Relaxed crystal structures

WS2 (P63/mmc), relaxed in vdW-DF3-opt2:
{"group": "P6_3/mmc", "cell": {"a": 3.166, "c": 12.359}, "sites": [["W", "2c", "1/3", "2/3", 0.25], ["S", "4f", "1/3", "2/3", 0.6225]]}

WS2 (R3m), relaxed in vdW-DF3-opt2:
{"group": "R3m", "cell": {"a": 3.169, "c": 18.475}, "sites": [["W", "3a", 0, 0, 0], ["S", "3a", 0, 0, 0.2481], ["S", "3a", 0, 0, 0.4186]]}

WSeS (R3m), relaxed in vdW-DF3-opt2:
{"group": "R3m", "cell": {"a": 3.233, "c": 18.992}, "sites": [["W", "3a", 0, 0, 0], ["Se", "3a", 0, 0, 0.2428], ["S", "3a", 0, 0, 0.4144]]}

WMoS4 (Pm), relaxed in vdW-DF3-opt2:
{"group": "Pm", "cell": {"a": 5.489, "b": 3.169, "c": 6.401, "beta": 106.63}, "sites": [["Mo", "1a", 0, 0, 0], ["W", "1b", 0.5019, 0.5, 0], ["S", "1a", 0.4199, 0, 0.256], ["S", "1a", 0.2491, 0, 0.7442], ["S", "1b", 0.9195, 0.5, 0.2562], ["S", "1b", 0.7486, 0.5, 0.744]]}

W3Se2S4 (Cm), relaxed in vdW-DF3-opt2:
{"group": "Cm", "cell": {"a": 16.671, "b": 3.213, "c": 7.301, "beta": 120.42}, "sites": [["W", "2a", 0.9979, 0, 0], ["W", "2a", 0.3339, 0, 0.001], ["W", "2a", 0.6692, 0, 0.0008], ["Se", "2a", 0.1711, 0, 0.2714], ["Se", "2a", 0.0512, 0, 0.7294], ["S", "2a", 0.4989, 0, 0.2485], ["S", "2a", 0.3884, 0, 0.7515], ["S", "2a", 0.8345, 0, 0.2497], ["S", "2a", 0.7243, 0, 0.7526]]}

W7Te2S12 (Cm), relaxed in vdW-DF3-opt2:
{"group": "Cm", "cell": {"a": 38.921, "b": 3.223, "c": 11.223, "beta": 145.11}, "sites": [["W", "2a", 0, 0, 0], ["W", "2a", 0.1498, 0, 0.0047], ["W", "2a", 0.2912, 0, 0.0064], ["W", "2a", 0.4299, 0, -0.0014], ["W", "2a", 0.5791, 0, 0.0025], ["W", "2a", 0.7206, 0, 0.007], ["W", "2a", 0.86, 0, -0.0008], ["Te", "2a", 0.1204, 0, 0.2948], ["Te", "2a", 0.9821, 0, 0.708], ["S", "2a", 0.2549, 0, 0.251], ["S", "2a", 0.3952, 0, 0.2441], ["S", "2a", 0.5347, 0, 0.2439], ["S", "2a", 0.6842, 0, 0.2483], ["S", "2a", 0.8253, 0, 0.2503], ["S", "2a", 0.9649, 0, 0.2438], ["S", "2a", 0.1395, 0, 0.7616], ["S", "2a", 0.279, 0, 0.7573], ["S", "2a", 0.4193, 0, 0.755], ["S", "2a", 0.569, 0, 0.7594], ["S", "2a", 0.7103, 0, 0.7647], ["S", "2a", 0.8487, 0, 0.7536]]}

WSeS (Pm), relaxed in vdW-DF3-opt2:
{"group": "Pm", "cell": {"a": 6.465, "b": 12.753, "c": 6.465, "beta": 120.03}, "sites": [["W", "1a", 0.9975, 0, 0.995], ["W", "1a", 0.497, 0, 0.9943], ["W", "1a", 0.003, 0, 0.5061], ["W", "1a", 0.5032, 0, 0.5066], ["W", "1b", 0.1723, 0.5, 0.3366], ["W", "1b", 0.1722, 0.5, 0.8362], ["W", "1b", 0.6602, 0.5, 0.8299], ["W", "1b", 0.6609, 0.5, 0.3312], ["Se", "2c", 0.1673, 0.1332, 0.3337], ["Se", "2c", 0.6656, 0.1329, 0.3326], ["S", "2c", 0.1672, 0.1226, 0.8343], ["S", "2c", 0.667, 0.1225, 0.8344], ["Se", "2c", 0.8332, 0.3671, 0.1664], ["Se", "2c", 0.8343, 0.3666, 0.6679], ["S", "2c", 0.3325, 0.3773, 0.6666], ["S", "2c", 0.3326, 0.3776, 0.1665]]}

TaW2ReS8 (Cm), relaxed in vdW-DF3-opt2:
{"group": "Cm", "cell": {"a": 11.021, "b": 6.361, "c": 6.43, "beta": 106.63}, "sites": [["Re", "2a", 0, 0, 0], ["Ta", "2a", 0.5002, 0, 0], ["W", "4b", 0.2508, 0.2501, 0], ["S", "2a", 0.2083, 0, 0.2527], ["S", "2a", 0.1242, 0, 0.7484], ["S", "2a", 0.7127, 0, 0.2576], ["S", "2a", 0.6265, 0, 0.7417], ["S", "4b", 0.4597, 0.255, 0.2566], ["S", "4b", 0.374, 0.2547, 0.7436]]}

WS2 (P-62c), relaxed in vdW-DF3-opt2:
{"group": "P-62c", "cell": {"a": 8.377, "c": 12.89}, "sites": [["W", "2b", 0, 0, 0.25], ["W", "6h", 0.1423, 0.4292, 0.25], ["W", "6h", 0.8575, 0.5714, 0.25], ["S", "4f", "1/3", "2/3", 0.1274], ["S", "12i", 0.1898, 0.2389, 0.1282], ["S", "12i", 0.4764, 0.0959, 0.1275]]}

WSeS (Pnnm), relaxed in vdW-DF3-opt2:
{"group": "Pnnm", "cell": {"a": 12.768, "b": 5.581, "c": 3.231}, "sites": [["W", "4g", 0.2502, 0.8451, 0], ["Se", "4g", 0.3857, 0.1797, 0], ["S", "4g", 0.13, 0.1777, 0]]}

WSeS (Pc), relaxed in vdW-DF3-opt2:
{"group": "Pn", "cell": {"a": 6.461, "b": 12.8, "c": 6.461, "beta": 120.06}, "sites": [["W", "2a", 0, 0.0006, 0], ["W", "2a", 0.4996, -0.0005, -0.0006], ["W", "2a", 0.166, 0.4997, 0.3329], ["W", "2a", 0.1664, 0.5002, 0.8334], ["Se", "2a", 0.1685, 0.1355, 0.3345], ["Se", "2a", 0.6647, 0.1346, 0.3323], ["S", "2a", 0.1671, 0.12, 0.8329], ["S", "2a", 0.6654, 0.1194, 0.8323], ["Se", "2a", 0.8317, 0.365, 0.165], ["Se", "2a", 0.8334, 0.3647, 0.6677], ["S", "2a", 0.3333, 0.3803, 0.6671], ["S", "2a", 0.3331, 0.3804, 0.1662]]}
